Relaxed structures: Mg3Y4Co2

A uniaxial stress strained Mg3Y4Co2 along [100]. Positive strain is tensile. Indices refer to the conventional cell of the ordered crystal (P2/m). The atoms and the rest of the lattice relaxed, so that the only stress is the imposed one.

Mg3Y4Co2 (P2/m), relaxed in PBEsol:
{"group": "P2/m", "cell": {"a": 7.436, "b": 3.65, "c": 8.114, "beta": 109.74}, "sites": [["Co", "2n", 0.3537, 0.5, 0.8936], ["Mg", "1b", 0, 0.5, 0], ["Mg", "2n", 0.2909, 0.5, 0.5003], ["Y", "2m", 0.1004, 0, 0.7284], ["Y", "2m", 0.3979, 0, 0.1777]]}

Mg3Y4Co2 (P2/m), -1.5% uniaxial strain along [100], relaxed in r2SCAN:
{"group": "P2/m", "cell": {"a": 7.416, "b": 3.707, "c": 8.28, "beta": 109.6}, "sites": [["Co", "2n", 0.3581, 0.5, 0.8992], ["Mg", "1b", 0, 0.5, 0], ["Mg", "2n", 0.2882, 0.5, 0.4996], ["Y", "2m", 0.1018, 0, 0.7315], ["Y", "2m", 0.3961, 0, 0.1808]]}

Mg3Y4Co2 (P2/m), -1.5% uniaxial strain along [100], relaxed in PBEsol:
{"group": "P2/m", "cell": {"a": 7.324, "b": 3.669, "c": 8.146, "beta": 109.36}, "sites": [["Co", "2n", 0.3533, 0.5, 0.8937], ["Mg", "1b", 0, 0.5, 0], ["Mg", "2n", 0.29, 0.5, 0.5022], ["Y", "2m", 0.0977, 0, 0.729], ["Y", "2m", 0.3972, 0, 0.1777]]}

Mg3Y4Co2 (P2/m), -0.75% uniaxial strain along [100], relaxed in r2SCAN:
{"group": "P2/m", "cell": {"a": 7.473, "b": 3.698, "c": 8.264, "beta": 109.81}, "sites": [["Co", "2n", 0.3584, 0.5, 0.8992], ["Mg", "1b", 0, 0.5, 0], ["Mg", "2n", 0.2886, 0.5, 0.4987], ["Y", "2m", 0.103, 0, 0.7312], ["Y", "2m", 0.3965, 0, 0.1808]]}

Mg3Y4Co2 (P2/m), -0.75% uniaxial strain along [100], relaxed in PBEsol:
{"group": "P2/m", "cell": {"a": 7.38, "b": 3.659, "c": 8.131, "beta": 109.55}, "sites": [["Co", "2n", 0.3534, 0.5, 0.8937], ["Mg", "1b", 0, 0.5, 0], ["Mg", "2n", 0.2905, 0.5, 0.5013], ["Y", "2m", 0.099, 0, 0.7287], ["Y", "2m", 0.3974, 0, 0.1776]]}

Mg3Y4Co2 (P2/m), +0.75% uniaxial strain along [100], relaxed in r2SCAN:
{"group": "P2/m", "cell": {"a": 7.586, "b": 3.683, "c": 8.228, "beta": 110.25}, "sites": [["Co", "2n", 0.3589, 0.5, 0.8989], ["Mg", "1b", 0, 0.5, 0], ["Mg", "2n", 0.2893, 0.5, 0.497], ["Y", "2m", 0.1054, 0, 0.7306], ["Y", "2m", 0.3975, 0, 0.1812]]}

Mg3Y4Co2 (P2/m), +0.75% uniaxial strain along [100], relaxed in PBEsol:
{"group": "P2/m", "cell": {"a": 7.492, "b": 3.642, "c": 8.097, "beta": 109.93}, "sites": [["Co", "2n", 0.3539, 0.5, 0.8935], ["Mg", "1b", 0, 0.5, 0], ["Mg", "2n", 0.2913, 0.5, 0.4993], ["Y", "2m", 0.1018, 0, 0.728], ["Y", "2m", 0.3983, 0, 0.1779]]}

Mg3Y4Co2 (P2/m), +1.5% uniaxial strain along [100], relaxed in r2SCAN:
{"group": "P2/m", "cell": {"a": 7.642, "b": 3.677, "c": 8.211, "beta": 110.49}, "sites": [["Co", "2n", 0.3592, 0.5, 0.8988], ["Mg", "1b", 0, 0.5, 0], ["Mg", "2n", 0.2894, 0.5, 0.4962], ["Y", "2m", 0.1066, 0, 0.7304], ["Y", "2m", 0.398, 0, 0.1812]]}

Mg3Y4Co2 (P2/m), +1.5% uniaxial strain along [100], relaxed in PBEsol:
{"group": "P2/m", "cell": {"a": 7.548, "b": 3.634, "c": 8.08, "beta": 110.15}, "sites": [["Co", "2n", 0.3542, 0.5, 0.8934], ["Mg", "1b", 0, 0.5, 0], ["Mg", "2n", 0.2916, 0.5, 0.4983], ["Y", "2m", 0.1031, 0, 0.7277], ["Y", "2m", 0.3988, 0, 0.178]]}

Mg3Y4Co2 (P2/m), +1.5% uniaxial strain along [100], other dimensions held, relaxed in r2SCAN:
{"group": "P2/m", "cell": {"a": 7.642, "b": 3.691, "c": 8.258, "beta": 110.31}, "sites": [["Co", "2n", 0.3596, 0.5, 0.8993], ["Mg", "1b", 0, 0.5, 0], ["Mg", "2n", 0.2894, 0.5, 0.4965], ["Y", "2m", 0.1069, 0, 0.7311], ["Y", "2m", 0.398, 0, 0.1803]]}

Mg3Y4Co2 (P2/m), +1.5% uniaxial strain along [100], other dimensions held, relaxed in PBEsol:
{"group": "P2/m", "cell": {"a": 7.548, "b": 3.65, "c": 8.128, "beta": 110.01}, "sites": [["Co", "2n", 0.3547, 0.5, 0.8939], ["Mg", "1b", 0, 0.5, 0], ["Mg", "2n", 0.2914, 0.5, 0.4989], ["Y", "2m", 0.1035, 0, 0.7285], ["Y", "2m", 0.3989, 0, 0.1771]]}
